Relaxed point defects in Li2CdGeO4 (I-42m)

Each is one defect in a periodic cell, named by the atoms that it adds and removes. Nearby atoms may have rearranged, and its site needn't be the most stable one. Unless it was free, the lattice is the bulk crystal's, which may come from another functional.

One interstitial H atom (Cd16Ge16HLi32O64, charge +1), loosely relaxed in r2SCAN:
129
Lattice="0 -9.5531 7.982 9.5531 0 7.982 -9.5531 0 7.982" pbc="T T T"
Li -0.016 -2.365 2.029
Li -2.365 -0.018 2.029
O 1.326 -1.279 3.002
Ge 2.362 -2.356 3.996
Cd -0.016 -0.011 4.338
O 1.352 -3.389 5.033
O 3.395 -1.35 5.036
O -1.425 -1.426 5.129
Li 2.373 -4.768 5.98
Li -0.009 -2.434 6.015
Li 4.764 -2.387 5.975
Li -2.431 -0.01 6.014
O -1.023 -3.787 6.942
O 3.752 -3.763 6.939
O -3.783 -1.026 6.938
O 1.013 -1.012 6.909
O 5.792 -1.011 6.922
O 1.011 -5.821 6.965
Ge -4.775 -4.776 7.997
Ge -0.009 -4.782 7.998
Cd -2.392 -2.395 7.982
Cd 2.391 -2.379 7.99
Ge -4.778 -0.01 7.992
Ge 0.003 0.001 7.972
O 0.923 -8.636 9.044
O -1.034 -5.798 9.031
O 3.766 -5.789 9.044
O -3.759 -3.761 9.045
O 1.015 -3.762 9.026
O 5.785 -3.768 9.035
O -5.793 -1.04 9.023
O -1.015 -1.017 9.012
O 3.77 -1.014 9.028
O 8.511 -1.044 8.983
H 0.609 -9.002 9.896
Li -4.765 -7.174 9.984
Li -0.074 -7.045 10.042
Li -7.174 -4.764 9.983
Li -2.392 -4.775 9.991
Li 2.387 -4.772 9.982
Li 7.169 -4.769 9.979
Li -4.773 -2.394 9.99
Li -0.001 -2.384 9.974
Li 4.784 -2.384 9.98
Li -7.021 -0.078 10.042
Li -2.383 -0.001 9.972
O 3.395 -8.187 10.92
O -3.378 -6.177 10.934
O 1.367 -6.165 10.919
O 6.154 -6.148 10.91
O -6.178 -3.374 10.93
O -1.368 -3.402 10.929
O 3.406 -3.401 10.91
O 8.18 -3.393 10.939
O -3.401 -1.368 10.928
O 1.378 -1.372 10.916
O 6.16 -1.374 10.942
O -1.289 -8.229 10.988
Cd 4.778 -4.776 11.948
Cd 4.795 -9.549 11.989
Ge -7.163 -7.164 11.969
Ge -2.36 -7.19 11.982
Ge 2.399 -7.157 11.977
Cd -4.782 -4.779 11.954
Cd 0.005 -4.764 11.985
Ge -2.387 -2.388 11.974
Ge 2.397 -2.387 11.96
Ge 7.15 -2.405 11.994
Cd 4.777 -0.004 11.957
O -3.392 -8.2 13.02
O 6.145 -8.162 13.01
O -1.351 -6.157 13.02
O -6.15 -6.148 13.026
O 3.417 -6.138 13.006
O 8.181 -6.141 13.011
O -3.41 -3.409 13.013
O 1.391 -3.412 13.009
O 6.131 -3.426 13.026
O -1.366 -1.366 13.021
O 3.412 -1.375 13.012
O 1.416 -8.139 13.082
Li 0.008 -2.416 13.929
Li 2.403 -0.001 13.934
Li 2.438 -9.535 13.999
Li -4.77 -7.178 13.962
Li 4.78 -7.151 13.968
Li 0.019 -7.115 13.998
Li -2.388 -4.788 13.957
Li 2.404 -4.776 13.966
Li 7.156 -4.786 13.968
Li 4.771 -2.4 13.966
O -5.819 -8.544 14.944
O -1.009 -8.542 14.89
O 3.789 -8.515 14.942
O 8.53 -8.516 14.875
O -3.763 -5.8 14.92
O 1.038 -5.765 14.941
O 5.787 -5.789 14.924
O -1.011 -3.761 14.904
O 3.767 -3.768 14.92
O 1.037 -1.028 14.874
Ge -0.097 -0.099 15.829
Cd -7.103 -7.106 15.901
Cd -2.434 -2.434 15.915
Ge 4.796 -9.55 15.974
Cd -2.377 -7.162 15.968
Cd 2.398 -7.156 15.976
Cd 7.136 -7.155 15.967
Ge -4.778 -4.778 15.961
Ge 0.004 -4.757 15.973
Cd 2.399 -2.418 15.959
O 5.825 -8.553 17.03
O -3.761 -8.539 17.005
O 1.016 -8.538 16.999
O -1.013 -5.783 17.009
O 3.767 -5.786 17.036
O 1.001 -3.727 17.027
Li 2.393 -9.55 17.952
Li -4.768 -7.167 17.962
Li 0.005 -7.161 17.951
O -1.371 -8.177 18.896
O 3.406 -8.181 18.908
O 1.374 -6.148 18.907
Cd 0.004 -9.55 19.921
Ge -2.384 -7.156 19.941
Cd -0.003 -4.778 19.936
O 1.372 -8.182 20.999
Li -2.414 -9.545 21.913
Li 0.001 -7.15 21.916

One interstitial H atom (Cd16Ge16HLi32O64, charge -1), relaxed in r2SCAN:
129
Lattice="0 -9.5531 7.982 9.5531 0 7.982 -9.5531 0 7.982" pbc="T T T"
O 1.474 -1.448 2.883
Cd -0.041 -0.041 3.623
Cd 0.003 -4.792 4.03
O -1.341 -1.341 4.948
O 1.4 -3.415 5.032
O 3.436 -1.394 5.033
Li 0.014 -2.342 5.926
Li 2.336 -0.013 5.907
Li 0.01 -7.173 6.027
Li 2.403 -4.787 6.006
O 1.036 -5.783 6.938
O 3.777 -3.755 6.927
O -0.996 -3.737 6.885
O -3.738 -0.996 6.884
O 1.017 -1.013 6.93
O 5.747 -1.036 6.961
Cd -2.386 -2.385 7.948
Cd 2.326 -7.226 8.043
Ge 0.002 -4.756 7.952
Ge 4.781 -4.772 7.983
Cd 2.392 -2.381 7.953
Ge 9.419 -0.134 8.005
Ge -0.001 0 7.971
Ge 4.734 -0.004 7.965
Cd 7.215 -2.338 8.156
O 0.955 -8.597 9.029
O 3.751 -5.802 9.001
O -1.04 -5.746 8.992
O -3.768 -3.767 8.954
O 5.792 -3.761 9.044
O 1.02 -3.746 9.004
O -5.746 -1.04 8.991
O -1.021 -1.021 9.01
O 3.731 -1.014 9.036
O 8.623 -0.93 9.453
Li -0.038 -7.157 9.902
Li -2.415 -4.774 9.933
Li -4.775 -2.415 9.933
Li -7.157 -0.038 9.901
Li -2.471 -9.501 10.019
Li 2.385 -4.774 9.956
Li -9.5 -2.47 10.018
Li 0.001 -2.389 9.962
Li 4.74 -2.392 9.987
Li -2.389 0.001 9.962
Li 2.389 -0.003 9.98
O 3.405 -8.197 10.875
O -1.449 -8.078 10.865
O -3.45 -6.107 10.915
O 1.357 -6.148 10.875
O 8.169 -3.451 10.935
O -6.108 -3.45 10.914
O -1.389 -3.43 10.857
O -3.43 -1.389 10.857
O 1.384 -1.383 10.906
O 6.102 -1.384 10.935
O 6.128 -6.162 10.951
O 3.39 -3.425 10.951
Ge 2.351 -7.202 11.91
Cd -0.013 -4.773 11.941
Ge -2.384 -2.385 11.894
Cd -4.773 -0.013 11.942
Cd -4.792 -9.549 12.012
Ge -7.16 -7.159 11.981
Ge 7.157 -7.184 11.984
Ge -2.424 -7.11 11.964
Cd -4.762 -4.761 12.031
Cd 4.759 -4.793 12.012
Ge -7.11 -2.424 11.964
Ge 2.368 -2.396 11.984
Ge 7.165 -2.388 11.952
O 1.298 -8.255 12.877
O -1.342 -1.341 12.857
O -3.415 -8.153 13.014
O 6.152 -8.222 13.021
O 3.356 -6.197 12.99
O 8.177 -6.165 13.026
O -6.146 -6.145 13.025
O -1.394 -6.116 13.015
O -3.376 -3.376 12.99
O 1.331 -3.401 13.021
O 6.154 -3.4 13.017
O 3.388 -1.375 13.026
Li -2.342 -9.539 13.908
Li -0.012 -7.217 13.889
Li 4.748 -7.206 13.94
Li 2.347 -4.805 13.94
Li -7.173 -9.541 14.009
Li -4.787 -7.15 13.988
Li 7.166 -4.781 13.956
Li -2.386 -4.732 13.98
Li -4.732 -2.385 13.98
Li 4.772 -2.387 13.956
Li -0.07 -2.325 14.03
Li -2.326 -0.069 14.031
O 3.705 -8.556 14.89
O -5.783 -8.516 14.92
O -1.013 -8.535 14.912
O -3.755 -5.776 14.909
O 0.997 -5.848 14.889
O 5.769 -5.815 14.869
O -1.036 -3.805 14.942
O 3.739 -3.784 14.868
O 8.56 -8.447 14.985
O 1.105 -0.992 14.984
H -1.217 -1.217 15.154
Ge -4.756 -9.551 15.934
Cd -2.382 -7.16 15.936
Ge -0.004 -4.819 15.946
Ge 4.758 -4.795 15.915
Cd 2.371 -7.182 15.958
Cd 7.141 -7.16 15.972
Cd 2.393 -2.411 15.969
O -3.746 -8.533 16.986
O 1.005 -8.548 17.024
O 5.73 -8.518 16.997
O -1.014 -5.822 17.017
O 3.748 -5.804 16.974
O 1.034 -3.822 16.995
Li -4.774 -7.168 17.938
Li -0.004 -7.164 17.962
Li 4.752 -7.153 17.957
Li -2.392 -4.812 17.968
Li 2.4 -4.8 17.956
O -1.384 -8.168 18.888
O 3.402 -8.18 18.916
O 1.372 -6.15 18.916
Cd 0.037 -9.516 19.897
O 1.377 -8.175 21.004
